Relaxed point defects in W2TeI2 (Cmcm)

Each is one defect in a periodic cell, named by the atoms that it adds and removes. Nearby atoms may have rearranged, and its site needn't be the most stable one. Unless it was free, the lattice is the bulk crystal's, which may come from another functional.

W in place of one Te atom (I24Te11W25, charge -4), loosely relaxed in r2SCAN+rVV10:
60
Lattice="9.262 -3.6174 0 0 0 13.4424 -9.262 -10.8522 0" pbc="T T T"
W 0.006 -5.512 0.732
I -2.85 -12.653 0.847
W -0.009 -12.636 0.812
I -2.838 -5.4 0.824
I 2.852 -5.407 0.806
I -6.419 -9.031 0.873
W -1.33 -7.774 1.257
W 1.338 -7.776 1.257
W 7.856 -4.165 1.364
W 1.413 -0.557 1.367
Te -0.003 -2.875 1.786
Te 0 -10.111 1.853
W 0.011 -13.908 3.067
I -3.246 -8.524 3.366
I 3.264 -8.53 3.362
Te 0.012 -6.48 3.359
I 5.958 -4.949 3.356
I 3.301 -1.33 3.358
Te 0.007 -10.132 4.932
Te 0.01 -2.903 4.956
W 7.964 -4.134 5.384
W 1.324 -0.518 5.392
W -1.322 -7.779 5.474
W 1.34 -7.781 5.48
W 0.005 -12.844 5.83
I -2.84 -12.674 5.833
I -6.405 -9.049 5.847
I -2.846 -5.423 5.909
I 2.862 -5.429 5.927
W 0.008 -5.529 5.999
W 0 -8.959 7.402
W 0.008 -1.675 7.439
I 2.846 -9.05 7.521
I -2.849 -9.046 7.495
I 6.405 -5.426 7.521
I 2.873 -1.79 7.535
W -1.325 -13.926 7.909
W -7.932 -10.3 7.917
W -1.324 -6.698 7.941
W 1.32 -6.702 7.947
Te -0.005 -11.574 8.425
Te 0.006 -4.349 8.484
I -3.221 -13.161 10.081
I -6.024 -9.509 10.096
Te -0.011 -7.983 10.092
I -3.245 -5.964 10.089
I 3.225 -5.97 10.094
Te 0.002 -0.678 10.12
Te -0.003 -11.566 11.658
Te 0.002 -4.336 11.695
W -1.321 -6.693 12.238
W 1.315 -6.696 12.234
W -1.333 -13.902 12.27
W -7.93 -10.276 12.284
I 6.408 -5.445 12.53
I 2.866 -1.812 12.527
I 2.839 -9.053 12.672
I -2.848 -9.048 12.682
W -0.004 -8.959 12.785
W 0.006 -1.651 12.777

W in place of one Te atom (I24Te11W25, charge +1, atomic moments summing to 0.8 μB), relaxed in r2SCAN+rVV10:
60
Lattice="9.262 -3.6174 0 0 0 13.4424 -9.262 -10.8522 0" pbc="T T T"
W -0.021 -12.558 0.608
I -2.859 -12.59 0.689
I -6.442 -8.988 0.68
W -0.022 -5.54 0.737
I -2.857 -5.446 0.819
I 2.808 -5.433 0.828
W -7.974 -11.295 1.144
W 7.917 -4.055 1.143
W -1.362 -7.797 1.236
W 1.326 -7.793 1.24
Te -0.038 -2.784 1.719
Te -0.015 -10.097 1.802
Te -0.026 -13.651 3.32
I -6.08 -12.014 3.308
I 6.031 -4.776 3.307
I -3.246 -8.541 3.374
I 3.219 -8.521 3.381
Te -0.02 -6.507 3.371
Te -0.034 -2.858 4.923
Te -0.012 -10.117 5.002
W -1.356 -7.789 5.506
W 1.327 -7.783 5.51
W 7.914 -4.124 5.474
W 1.294 -0.509 5.473
I -2.855 -12.63 5.933
I -6.456 -9.019 5.95
I -2.861 -5.437 5.932
I 2.811 -5.417 5.936
W -0.025 -12.75 6.047
W -0.024 -5.533 6.007
W -0.032 -1.698 7.415
I -2.855 -9.046 7.532
I 2.824 -9.029 7.549
W -0.015 -8.933 7.482
I 6.391 -5.403 7.471
I 2.806 -1.792 7.476
W -1.364 -13.901 7.96
W -7.96 -10.288 7.962
W -1.362 -6.686 7.967
W 1.315 -6.678 7.968
Te -0.028 -4.34 8.49
Te -0.023 -11.561 8.729
I -5.999 -9.554 10.029
I 5.935 -2.32 10.028
Te -0.033 -0.804 10.034
Te -0.016 -7.984 10.108
I -3.254 -5.958 10.093
I 3.21 -5.938 10.093
W -0.027 -12 11.693
Te -0.024 -4.353 11.7
W -7.856 -10.289 12.028
W 7.797 -3.05 12.031
W -1.359 -6.695 12.219
W 1.322 -6.689 12.222
I -2.822 -9.079 12.616
I 2.796 -9.065 12.627
W -0.013 -8.955 12.718
I 6.385 -5.493 12.685
I 2.807 -1.882 12.679
W -0.035 -1.653 12.676

W in place of one Te atom (I24Te11W25, charge -1, atomic moments summing to 0.8 μB), relaxed in r2SCAN+rVV10:
60
Lattice="9.262 -3.6174 0 0 0 13.4424 -9.262 -10.8522 0" pbc="T T T"
W 0.009 -5.527 0.716
I -2.87 -12.66 0.846
W -0.007 -12.647 0.78
I -6.41 -9.008 0.783
I -2.824 -5.412 0.801
I 2.848 -5.417 0.777
W -1.33 -7.777 1.235
W 1.344 -7.777 1.228
W 7.858 -4.184 1.325
W 1.434 -0.562 1.257
Te 0.006 -10.092 1.821
Te 0.024 -2.881 1.765
W 0.053 -13.949 2.931
I -6.035 -12.013 3.388
I -3.23 -8.531 3.355
I 3.258 -8.518 3.354
Te 0.015 -6.498 3.359
I 6.032 -4.922 3.377
Te 0.015 -10.151 4.95
Te 0.043 -2.888 4.977
W -7.933 -11.36 5.528
W -1.326 -7.801 5.474
W 1.348 -7.799 5.482
W 7.983 -4.146 5.463
W 0.023 -12.858 5.948
I -2.834 -12.684 5.889
I -2.833 -5.445 5.906
I 2.853 -5.446 5.937
I -6.396 -9.04 5.972
W 0.007 -5.544 6
W 0.003 -8.963 7.423
I -2.836 -9.058 7.497
I 2.842 -9.049 7.525
I 6.411 -5.437 7.539
W 0.002 -1.692 7.474
I 2.862 -1.796 7.621
W -1.34 -6.7 7.943
W -1.353 -13.918 7.952
W -7.928 -10.286 7.99
W 1.332 -6.698 7.952
Te -0.028 -11.577 8.472
Te -0.007 -4.363 8.483
I -3.23 -13.159 10.095
I -6.046 -9.491 10.105
Te -0.01 -7.97 10.08
I -3.244 -5.962 10.076
I 3.223 -5.958 10.078
Te -0.031 -0.687 10.106
Te -0.034 -11.571 11.648
Te -0.006 -4.343 11.679
W -7.944 -10.264 12.233
W -1.336 -6.685 12.208
W 1.329 -6.684 12.202
W -1.353 -13.899 12.264
I 6.413 -5.449 12.542
I 2.84 -1.813 12.483
I 2.832 -9.046 12.635
I -2.838 -9.051 12.663
W -0.002 -8.948 12.744
W -0.007 -1.66 12.738

W in place of one Te atom (I24Te11W25, charge -3, atomic moments summing to 0.8 μB), loosely relaxed in r2SCAN+rVV10:
60
Lattice="9.262 -3.6174 0 0 0 13.4424 -9.262 -10.8522 0" pbc="T T T"
W 0.01 -5.519 0.72
W -0.013 -12.653 0.817
I -6.418 -9.022 0.837
I -2.83 -5.41 0.81
I 2.852 -5.416 0.78
I -2.858 -12.669 0.872
W -1.326 -7.775 1.244
W 1.339 -7.777 1.236
W 1.426 -0.565 1.316
W 7.869 -4.173 1.375
Te 0.003 -10.102 1.835
Te 0.017 -2.885 1.78
W 0.047 -13.936 3.055
I -5.979 -12.11 3.373
I -3.229 -8.526 3.361
I 3.255 -8.522 3.359
Te 0.015 -6.49 3.359
I 5.979 -4.976 3.357
Te 0.015 -10.129 4.944
Te 0.046 -2.895 4.963
W 7.979 -4.143 5.382
W -7.912 -11.362 5.456
W -1.322 -7.783 5.476
W 1.343 -7.781 5.486
I -2.829 -12.683 5.818
W 0.029 -12.855 5.863
I -6.386 -9.036 5.909
I -2.844 -5.43 5.912
I 2.858 -5.43 5.946
W 0.005 -5.528 6.005
W 0 -8.96 7.416
W 0.002 -1.672 7.449
I -2.842 -9.052 7.492
I 2.841 -9.044 7.525
I 6.405 -5.427 7.501
I 2.876 -1.788 7.591
W -1.342 -13.922 7.907
W -7.934 -10.29 7.948
W -1.336 -6.693 7.944
W 1.324 -6.691 7.956
Te -0.024 -11.574 8.441
Te -0.008 -4.347 8.484
I -3.237 -13.178 10.082
I -6.041 -9.491 10.104
Te -0.016 -7.974 10.085
I -3.249 -5.959 10.082
I 3.226 -5.96 10.083
Te -0.024 -0.674 10.115
Te -0.035 -11.572 11.667
Te -0.003 -4.338 11.687
W -1.331 -6.688 12.219
W 1.322 -6.689 12.21
W -1.355 -13.907 12.278
W -7.945 -10.269 12.266
I 6.403 -5.45 12.539
I 2.853 -1.806 12.506
I 2.831 -9.055 12.647
I -2.846 -9.051 12.678
W -0.005 -8.957 12.761
W -0.008 -1.65 12.768

W in place of one I atom (I23Te12W25, charge +1), loosely relaxed in r2SCAN+rVV10:
60
Lattice="9.262 -3.6174 0 0 0 13.4424 -9.262 -10.8522 0" pbc="T T T"
W -0.036 -12.628 0.745
W -6.938 -9.255 0.681
W 0.008 -5.531 0.734
I -2.913 -12.738 0.763
I -2.831 -5.395 0.804
I 2.862 -5.444 0.798
W -1.353 -7.76 1.239
W 1.33 -7.784 1.242
W 8.001 -4.147 1.219
W -7.814 -11.403 1.312
Te 0.061 -2.893 1.737
Te -0.027 -10.101 1.802
I -3.265 -8.525 3.326
I 6.094 -4.936 3.322
Te 0.026 -13.717 3.359
I -5.949 -12.059 3.388
I 3.223 -8.542 3.367
Te -0.003 -6.496 3.368
Te 0.046 -2.881 4.933
Te -0.012 -10.117 4.98
W -1.345 -7.778 5.495
W 1.338 -7.787 5.498
W 7.949 -4.172 5.466
W 1.369 -0.54 5.509
I -2.834 -12.677 5.902
I -2.832 -5.419 5.914
I 2.845 -5.432 5.931
W 0.01 -12.769 6.003
I -6.414 -9.025 5.952
W 0.005 -5.529 6.003
W 0.005 -1.703 7.43
I -2.845 -9.028 7.525
I 2.833 -9.035 7.536
W -0.007 -8.925 7.458
I 6.428 -5.434 7.477
I 2.85 -1.794 7.548
W -1.347 -13.93 7.932
W -7.924 -10.292 7.964
W -1.343 -6.667 7.957
W 1.339 -6.678 7.961
Te -0.025 -11.584 8.49
Te 0.006 -4.342 8.491
I -5.999 -9.49 10.038
I -3.212 -13.208 10.089
Te -0.01 -7.951 10.092
I 3.245 -5.973 10.103
I -3.222 -5.908 10.09
Te -0.002 -0.752 10.054
Te -0.01 -11.555 11.66
Te 0.056 -4.336 11.698
W -7.789 -10.211 12.118
W -1.278 -13.914 12.204
W -1.339 -6.66 12.217
W 1.344 -6.692 12.22
I 6.535 -5.433 12.636
I 2.912 -1.757 12.611
I 2.814 -9.119 12.696
I -2.897 -9.006 12.67
W -0.021 -8.918 12.736
W 0.112 -1.646 12.721

W in place of one I atom (I23Te12W25, charge -1), loosely relaxed in r2SCAN+rVV10:
60
Lattice="9.262 -3.6174 0 0 0 13.4424 -9.262 -10.8522 0" pbc="T T T"
W 0.017 -12.573 0.67
W -0.002 -5.532 0.73
I -2.904 -12.714 0.807
W -6.886 -9.267 0.761
I -2.842 -5.392 0.79
I 2.859 -5.444 0.784
W -1.357 -7.763 1.24
W 8.033 -4.095 1.213
W -7.787 -11.383 1.34
W 1.325 -7.781 1.254
Te 0.065 -2.882 1.714
Te -0.008 -10.1 1.82
I -3.282 -8.52 3.326
I 6.106 -4.932 3.322
Te 0.053 -13.691 3.353
I -5.938 -12.078 3.423
I 3.231 -8.532 3.371
Te -0.01 -6.487 3.366
Te 0.046 -2.902 4.926
Te -0.014 -10.118 4.974
W -1.345 -7.776 5.482
W 1.331 -7.782 5.488
W 7.974 -4.195 5.476
W 1.354 -0.57 5.522
I -2.833 -12.689 5.887
I -6.417 -9.04 5.948
I -2.842 -5.419 5.903
I 2.848 -5.431 5.923
W 0.009 -12.783 5.986
W 0.003 -5.525 6.005
W -0.013 -8.921 7.448
W 0.007 -1.731 7.445
I -2.852 -9.03 7.51
I 2.828 -9.042 7.524
I 6.421 -5.441 7.496
I 2.855 -1.821 7.584
W -1.344 -13.935 7.936
W -1.34 -6.673 7.944
W -7.932 -10.307 7.973
W 1.327 -6.685 7.951
Te -0.025 -11.588 8.456
Te 0.004 -4.356 8.5
I -6.002 -9.478 10.031
Te -0.015 -0.761 10.043
I -3.238 -13.188 10.06
Te -0.017 -7.972 10.097
I 3.24 -6.002 10.108
I -3.232 -5.924 10.081
Te -0.012 -11.538 11.604
Te 0.047 -4.339 11.701
W -7.807 -10.176 12.133
W -1.301 -13.875 12.184
W -1.34 -6.683 12.215
W 1.325 -6.714 12.223
I 2.925 -1.727 12.622
I 2.8 -9.14 12.72
I -2.908 -9.026 12.687
I 6.541 -5.405 12.652
W 0.118 -1.605 12.714
W -0.037 -8.944 12.769

W in place of one I atom (I23Te12W25, charge -3), loosely relaxed in r2SCAN+rVV10:
60
Lattice="9.262 -3.6174 0 0 0 13.4424 -9.262 -10.8522 0" pbc="T T T"
I -2.789 -5.444 0.564
W 0.131 -12.768 0.712
I -2.709 -12.676 0.771
I -6.3 -9.074 0.784
W 0.116 -5.578 0.756
I 3.009 -5.483 0.876
W -1.232 -7.759 1.231
W 8.076 -4.182 1.194
W 1.457 -0.574 1.227
W 1.374 -7.732 1.364
Te 0.111 -10.113 1.828
Te 0.119 -2.914 1.77
I 6.249 -4.934 3.21
Te 0.095 -13.772 3.354
I -3.397 -8.789 3.378
I 3.313 -1.35 3.368
W 1.3 -6.132 3.454
Te -1.353 -6.03 3.534
Te -0.225 -10.198 5.002
Te 0.071 -2.967 4.974
W 1.006 -7.75 5.23
I 3.384 -5.363 5.185
W 8.002 -4.234 5.481
W 1.398 -0.603 5.486
W -1.634 -7.895 5.669
I -6.378 -9.084 5.918
I -2.831 -12.778 5.958
W 0.033 -12.822 6.009
W -0.236 -5.648 5.979
I -3.117 -5.551 6.392
I 2.738 -9.044 7.12
W 0.066 -1.77 7.431
W -0.036 -8.983 7.478
I 6.486 -5.472 7.507
I 2.909 -1.886 7.495
W 1.323 -6.71 7.622
W -7.856 -10.367 7.947
I -2.858 -9.18 7.882
W 7.998 -3.134 7.959
W -1.318 -6.786 8.138
Te 0.09 -11.648 8.486
Te 0.104 -4.415 8.45
I 3.413 -6.043 9.993
I -3.148 -13.218 10.09
I -5.95 -9.619 10.086
Te 0.257 -8.043 10.124
Te 0.103 -0.786 10.076
I -3.143 -5.947 10.216
Te 0.132 -11.609 11.67
Te 0.188 -4.399 11.672
W -1.205 -13.947 12.188
W -7.817 -10.339 12.211
W -1.175 -6.749 12.183
W 1.501 -6.739 12.226
I -2.724 -9.095 12.607
I 6.552 -5.452 12.609
W 0.104 -8.976 12.743
W 0.132 -1.752 12.718
I 2.975 -1.842 12.653
I 2.944 -9.085 12.77

W in place of one I atom (I23Te12W25, charge -2, atomic moments summing to 0.9 μB), loosely relaxed in r2SCAN+rVV10:
60
Lattice="9.262 -3.6174 0 0 0 13.4424 -9.262 -10.8522 0" pbc="T T T"
I -2.8 -5.471 0.532
W 0.106 -12.788 0.725
W 0.105 -5.59 0.737
I -2.734 -12.688 0.792
I -6.318 -9.086 0.8
I 3.001 -5.508 0.887
W -1.233 -7.783 1.201
W 8.034 -4.198 1.218
W 1.428 -0.585 1.242
W 1.377 -7.768 1.324
Te 0.102 -10.129 1.792
Te 0.093 -2.925 1.773
I -3.328 -8.753 3.338
I 6.148 -4.936 3.307
Te 0.066 -13.771 3.365
W 1.29 -6.196 3.404
I 3.296 -1.351 3.384
Te -1.301 -5.943 3.486
Te -0.167 -10.169 4.955
Te 0.049 -2.93 4.98
W 1.12 -7.788 5.248
I 3.136 -5.519 5.475
W 7.988 -4.207 5.504
W 1.391 -0.585 5.497
W -1.534 -7.863 5.614
I -6.372 -9.081 5.913
W 0.043 -12.801 6.017
I -2.815 -12.732 5.966
W -0.175 -5.613 5.964
I -3.037 -5.508 6.333
I 2.778 -9.096 7.209
W -0.014 -8.99 7.448
W 0.066 -1.747 7.446
I 6.485 -5.453 7.533
I 2.907 -1.866 7.505
W 1.389 -6.736 7.716
I -2.84 -9.152 7.789
W -1.266 -13.961 7.973
W -7.856 -10.346 7.956
W -1.286 -6.774 8.087
Te 0.123 -4.416 8.436
Te 0.083 -11.628 8.499
I 3.399 -6.047 9.946
I -3.152 -13.209 10.102
I -5.958 -9.611 10.095
Te 0.256 -8.019 10.077
Te 0.096 -0.775 10.088
I -3.121 -5.953 10.162
Te 0.12 -11.625 11.682
Te 0.185 -4.392 11.664
W -1.229 -13.956 12.206
W -7.829 -10.347 12.223
W -1.174 -6.747 12.151
W 1.502 -6.735 12.213
I -2.715 -9.103 12.571
I 6.532 -5.465 12.624
I 2.952 -9.091 12.721
W 0.115 -8.977 12.712
W 0.109 -1.753 12.731
I 2.953 -1.848 12.67

Te in place of one W atom (I24Te13W23, charge +2), loosely relaxed in r2SCAN+rVV10:
60
Lattice="9.262 -3.6174 0 0 0 13.4424 -9.262 -10.8522 0" pbc="T T T"
Te -0.079 -12.811 0.642
I -3.343 -12.969 0.676
I -6.041 -9.35 0.662
W 0.01 -5.461 0.724
I -2.83 -5.397 0.809
I 2.854 -5.285 0.802
W 7.821 -4.215 1.211
W 1.322 -0.593 1.202
W -1.277 -7.718 1.264
W 1.396 -7.655 1.263
Te 0.137 -9.94 1.834
Te -0.05 -2.854 1.764
Te -0.026 -13.858 3.436
I -3.17 -8.516 3.372
I 3.287 -8.417 3.401
Te 0.029 -6.446 3.388
I 6.039 -5.006 3.401
I 3.145 -1.381 3.38
Te 0.041 -10.119 4.992
Te -0.029 -2.927 5.001
W -1.311 -7.795 5.51
W 1.371 -7.773 5.521
W 7.914 -4.232 5.535
W 1.304 -0.623 5.535
I -2.838 -12.695 5.878
I -6.435 -9.11 5.9
I -2.834 -5.447 5.931
W -0.008 -12.821 5.964
W 0.006 -5.544 6.021
I 2.847 -5.399 5.954
I -2.818 -9.029 7.541
W 0.026 -8.886 7.5
W -0.026 -1.697 7.505
I 2.863 -8.995 7.573
I 6.396 -5.406 7.594
I 2.818 -1.795 7.599
W -1.36 -13.872 7.957
W -7.947 -10.268 7.965
W -1.339 -6.662 7.982
W 1.357 -6.638 7.989
Te 0.001 -11.544 8.498
Te -0.014 -4.334 8.51
I -3.26 -13.104 10.039
I -6.055 -9.53 10.057
Te 0.037 -7.901 10.108
I -3.242 -5.952 10.097
I 3.24 -5.831 10.091
Te -0.052 -0.705 10.096
Te -0.002 -11.508 11.453
Te -0.026 -4.31 11.649
W -7.917 -10.313 12.117
W 7.8 -3.074 12.111
W -1.318 -6.638 12.219
W 1.374 -6.589 12.22
I 6.399 -5.464 12.581
I 2.69 -1.858 12.551
I -2.719 -9.039 12.68
I 2.884 -8.95 12.683
W 0.071 -8.861 12.735
W -0.074 -1.689 12.688

Te in place of one W atom (I24Te13W23, charge -2), loosely relaxed in r2SCAN+rVV10:
60
Lattice="9.262 -3.6174 0 0 0 13.4424 -9.262 -10.8522 0" pbc="T T T"
I 3.22 -4.825 0.271
I -2.974 -12.808 0.843
W -0.15 -12.756 0.781
I -6.565 -8.911 0.828
W 0.298 -5.936 0.758
I -3.027 -5.505 0.766
Te 2.25 -7.804 0.869
W -7.949 -11.35 1.222
W -1.419 -7.793 1.214
W 7.921 -4.256 1.23
Te 0.101 -2.978 1.669
Te -0.082 -10.15 1.828
Te -0.051 -13.77 3.383
I -6.033 -12.064 3.362
I 6.04 -5.041 3.361
I -3.254 -8.538 3.467
Te 0.105 -6.62 3.464
I 3.427 -8.835 3.969
Te 0.026 -2.895 4.937
Te -0.049 -10.127 5.049
W 7.901 -4.207 5.482
W 1.319 -0.536 5.505
W -1.351 -7.782 5.567
W 1.348 -7.842 5.595
I -2.907 -12.714 5.908
I 2.834 -5.445 5.934
W -0.065 -12.78 6.03
I -6.48 -9.009 5.961
W 0.002 -5.547 6.033
I -2.814 -5.414 5.965
W -0.016 -1.709 7.436
W -0.042 -8.94 7.549
I 6.401 -5.484 7.491
I 2.829 -1.77 7.546
I -2.893 -8.992 7.594
I 2.779 -9.07 7.684
W -7.981 -10.289 7.971
W 1.329 -6.666 8.007
W -1.329 -6.642 8.008
W 7.853 -3.111 7.953
Te -0.115 -11.618 8.539
Te 0.02 -4.312 8.552
I 3.299 -5.771 9.891
I -6.13 -9.43 10.056
I -3.114 -5.816 10.073
I 5.94 -2.408 10.091
Te -0.035 -0.696 10.089
Te -0.068 -7.973 10.153
I 2.892 -9.333 11.568
Te -0.219 -11.473 11.794
Te 0.099 -4.44 11.847
W 1.584 -6.678 11.985
W -8.022 -10.158 12.224
W 7.853 -3.093 12.243
W -1.305 -6.722 12.274
I 2.871 -1.509 12.547
I -3.107 -8.908 12.648
I 6.549 -5.571 12.598
W 0.057 -1.681 12.691
W 0.179 -8.796 12.911

Te in place of one W atom (I24Te13W23, charge +1, atomic moments summing to 0.9 μB), loosely relaxed in r2SCAN+rVV10:
60
Lattice="9.262 -3.6174 0 0 0 13.4424 -9.262 -10.8522 0" pbc="T T T"
Te -0.102 -12.828 0.645
I -3.347 -12.956 0.674
I -6.037 -9.345 0.652
W 0.011 -5.449 0.723
I -2.829 -5.389 0.804
I 2.858 -5.272 0.799
W 7.801 -4.213 1.228
W 1.326 -0.578 1.207
W -1.27 -7.708 1.261
W 1.398 -7.641 1.262
Te 0.145 -9.937 1.813
Te -0.053 -2.84 1.764
Te -0.033 -13.862 3.445
I -3.167 -8.51 3.368
I 3.284 -8.412 3.401
Te 0.029 -6.436 3.39
I 6.022 -5.007 3.414
I 3.158 -1.372 3.384
Te 0.036 -10.117 4.984
Te -0.027 -2.927 4.997
W -1.312 -7.788 5.508
W 1.367 -7.768 5.521
W 7.912 -4.232 5.539
W 1.305 -0.62 5.537
I -2.846 -12.694 5.888
I -6.436 -9.102 5.901
I -2.838 -5.442 5.938
W -0.01 -12.812 5.974
W 0.003 -5.537 6.026
I 2.844 -5.395 5.958
I -2.822 -9.04 7.529
W 0.025 -8.901 7.488
W -0.027 -1.707 7.501
I 2.863 -9.003 7.567
I 6.391 -5.415 7.596
I 2.818 -1.814 7.597
W -1.362 -13.884 7.959
W -7.945 -10.29 7.963
W -1.341 -6.675 7.98
W 1.353 -6.648 7.986
Te -0.009 -11.561 8.48
Te -0.02 -4.344 8.51
I -3.267 -13.097 10.032
I -6.04 -9.559 10.05
Te 0.037 -7.915 10.105
I -3.245 -5.964 10.096
I 3.24 -5.841 10.086
Te -0.053 -0.707 10.097
Te 0.069 -11.498 11.471
Te -0.037 -4.301 11.656
W -7.917 -10.304 12.119
W 7.795 -3.07 12.104
W -1.313 -6.642 12.221
W 1.373 -6.583 12.221
I 6.393 -5.466 12.579
I 2.687 -1.851 12.554
I -2.707 -9.05 12.681
W 0.083 -8.865 12.738
I 2.899 -8.933 12.689
W -0.079 -1.681 12.699

Te in place of one W atom (I24Te13W23, charge -1, atomic moments summing to 0.8 μB), loosely relaxed in r2SCAN+rVV10:
60
Lattice="9.262 -3.6174 0 0 0 13.4424 -9.262 -10.8522 0" pbc="T T T"
I 3.22 -4.825 0.269
I -2.98 -12.845 0.848
W -0.156 -12.784 0.796
W 0.324 -5.923 0.755
I -3.005 -5.491 0.786
I -6.578 -8.905 0.851
Te 2.268 -7.801 0.877
W -7.944 -11.364 1.225
W -1.427 -7.778 1.242
W 7.921 -4.283 1.227
Te 0.112 -2.993 1.672
Te -0.233 -10.157 1.809
Te -0.053 -13.796 3.382
I -6.025 -12.068 3.364
I 6.047 -5.071 3.362
I -3.269 -8.517 3.472
Te 0.112 -6.615 3.459
I 3.399 -8.884 3.956
Te 0.036 -2.899 4.942
Te -0.058 -10.13 5
W 7.903 -4.217 5.485
W 1.326 -0.539 5.506
W 1.341 -7.86 5.585
W -1.358 -7.784 5.562
I -2.905 -12.722 5.9
I 2.837 -5.473 5.925
W -0.064 -12.786 6.011
I -6.483 -9.006 5.951
W 0.001 -5.552 6.028
I -2.815 -5.409 5.965
W -0.009 -1.699 7.444
W -0.048 -8.929 7.547
I 6.412 -5.477 7.506
I -2.895 -8.985 7.596
I 2.833 -1.758 7.556
I 2.775 -9.061 7.681
W -7.977 -10.274 7.968
W 1.326 -6.663 8.002
W -1.335 -6.637 8.008
W 7.857 -3.099 7.95
Te -0.114 -11.603 8.527
Te 0.02 -4.313 8.548
I 3.298 -5.762 9.883
I -6.132 -9.418 10.062
I -3.107 -5.808 10.091
I 5.95 -2.402 10.092
Te -0.025 -0.681 10.09
Te -0.068 -7.964 10.157
I 2.882 -9.33 11.572
Te -0.215 -11.471 11.8
Te 0.112 -4.428 11.829
W 1.598 -6.664 11.989
W -8.018 -10.151 12.232
W 7.854 -3.096 12.243
W -1.284 -6.711 12.293
I 2.875 -1.502 12.542
I 6.556 -5.58 12.581
I -3.105 -8.883 12.667
W 0.066 -1.682 12.686
W 0.208 -8.786 12.913

Te in place of one W atom (I24Te13W23, charge -3, atomic moments summing to 0.9 μB), loosely relaxed in r2SCAN+rVV10:
60
Lattice="9.262 -3.6174 0 0 0 13.4424 -9.262 -10.8522 0" pbc="T T T"
I 3.246 -4.793 0.282
I -2.985 -12.827 0.828
W -0.161 -12.748 0.77
I -6.576 -8.892 0.821
W 0.311 -5.961 0.78
I -3.051 -5.533 0.763
Te 2.282 -7.813 0.896
W -7.95 -11.337 1.221
W -1.416 -7.8 1.244
W 7.928 -4.259 1.224
Te 0.115 -2.973 1.663
Te -0.116 -10.191 1.88
Te -0.055 -13.764 3.383
I -6.02 -12.046 3.356
I 6.039 -5.048 3.351
I -3.293 -8.523 3.486
Te 0.098 -6.622 3.467
I 3.399 -8.891 3.969
Te 0.042 -2.884 4.922
Te -0.075 -10.128 5.076
W 7.902 -4.209 5.475
W 1.321 -0.526 5.498
W -1.361 -7.769 5.564
W 1.34 -7.849 5.591
I -2.915 -12.718 5.903
I 2.849 -5.451 5.886
I -2.802 -5.385 5.933
W -0.071 -12.775 6.028
I -6.488 -8.995 5.957
W 0.01 -5.528 6.013
W -0.012 -1.704 7.424
I 6.402 -5.481 7.488
I 2.837 -1.765 7.532
I -2.903 -8.967 7.606
W -0.058 -8.913 7.558
I 2.756 -9.062 7.721
W 7.854 -3.11 7.949
W -7.981 -10.285 7.969
W 1.306 -6.651 7.99
W -1.31 -6.607 7.991
Te -0.116 -11.613 8.534
Te 0.038 -4.283 8.547
I 3.313 -5.817 9.89
I -6.125 -9.42 10.04
I -3.102 -5.813 10.075
I 5.93 -2.413 10.079
Te -0.034 -0.699 10.083
Te -0.075 -7.98 10.164
I 2.874 -9.363 11.555
Te -0.219 -11.462 11.781
Te 0.131 -4.456 11.847
W 1.582 -6.72 11.992
W -8.028 -10.155 12.218
W 7.859 -3.096 12.234
W -1.273 -6.742 12.288
I 6.561 -5.579 12.591
I 2.871 -1.501 12.551
I -3.106 -8.889 12.657
W 0.063 -1.687 12.688
W 0.2 -8.824 12.996

Te in place of one I atom (I23Te13W24, charge +1), relaxed in r2SCAN+rVV10:
60
Lattice="9.262 -3.6174 0 0 0 13.4424 -9.262 -10.8522 0" pbc="T T T"
W 0 -12.789 0.733
W -0.003 -5.57 0.748
I -2.841 -12.68 0.805
I -6.428 -9.058 0.811
I 2.841 -5.473 0.833
I -2.851 -5.446 0.829
W -1.357 -7.81 1.227
W 7.922 -4.19 1.219
W 1.342 -0.571 1.228
W 1.334 -7.834 1.29
Te -0.009 -10.146 1.769
Te 0.008 -2.904 1.763
Te -0.002 -13.77 3.355
I -3.24 -8.58 3.353
Te 3.101 -8.618 3.395
Te -0.033 -6.521 3.364
I 6.029 -4.941 3.354
I 3.229 -1.325 3.362
Te -0.038 -10.122 4.947
Te -0.022 -2.886 4.948
W -1.353 -7.805 5.476
W 1.343 -7.787 5.473
W 7.915 -4.178 5.476
W 1.339 -0.566 5.482
I -2.834 -12.668 5.899
I -6.428 -9.048 5.896
I -2.853 -5.457 5.907
I 2.826 -5.412 5.89
W 0 -12.785 5.976
W -0.012 -5.548 5.989
W 0.02 -8.906 7.447
W -0.004 -1.676 7.449
I -2.831 -9.028 7.535
I 2.843 -9.014 7.529
I 6.419 -5.402 7.523
I 2.832 -1.788 7.536
W -1.342 -13.889 7.948
W -7.919 -10.277 7.945
W 1.352 -6.655 7.949
W -1.33 -6.663 7.955
Te 0.014 -11.569 8.484
Te 0.018 -4.332 8.497
I -3.231 -13.141 10.071
I -6.029 -9.528 10.078
Te 0.011 -7.934 10.08
I -3.229 -5.907 10.078
I 3.236 -5.921 10.09
Te 0.001 -0.695 10.074
Te 0.005 -11.575 11.671
Te 0.004 -4.348 11.678
W -1.341 -13.905 12.205
W -7.917 -10.285 12.207
W -1.341 -6.668 12.218
W 1.342 -6.681 12.225
I -2.849 -9.032 12.615
I 6.426 -5.418 12.619
I 2.843 -1.79 12.626
I 2.828 -9.037 12.658
W -0.014 -8.918 12.704
W 0.002 -1.683 12.696
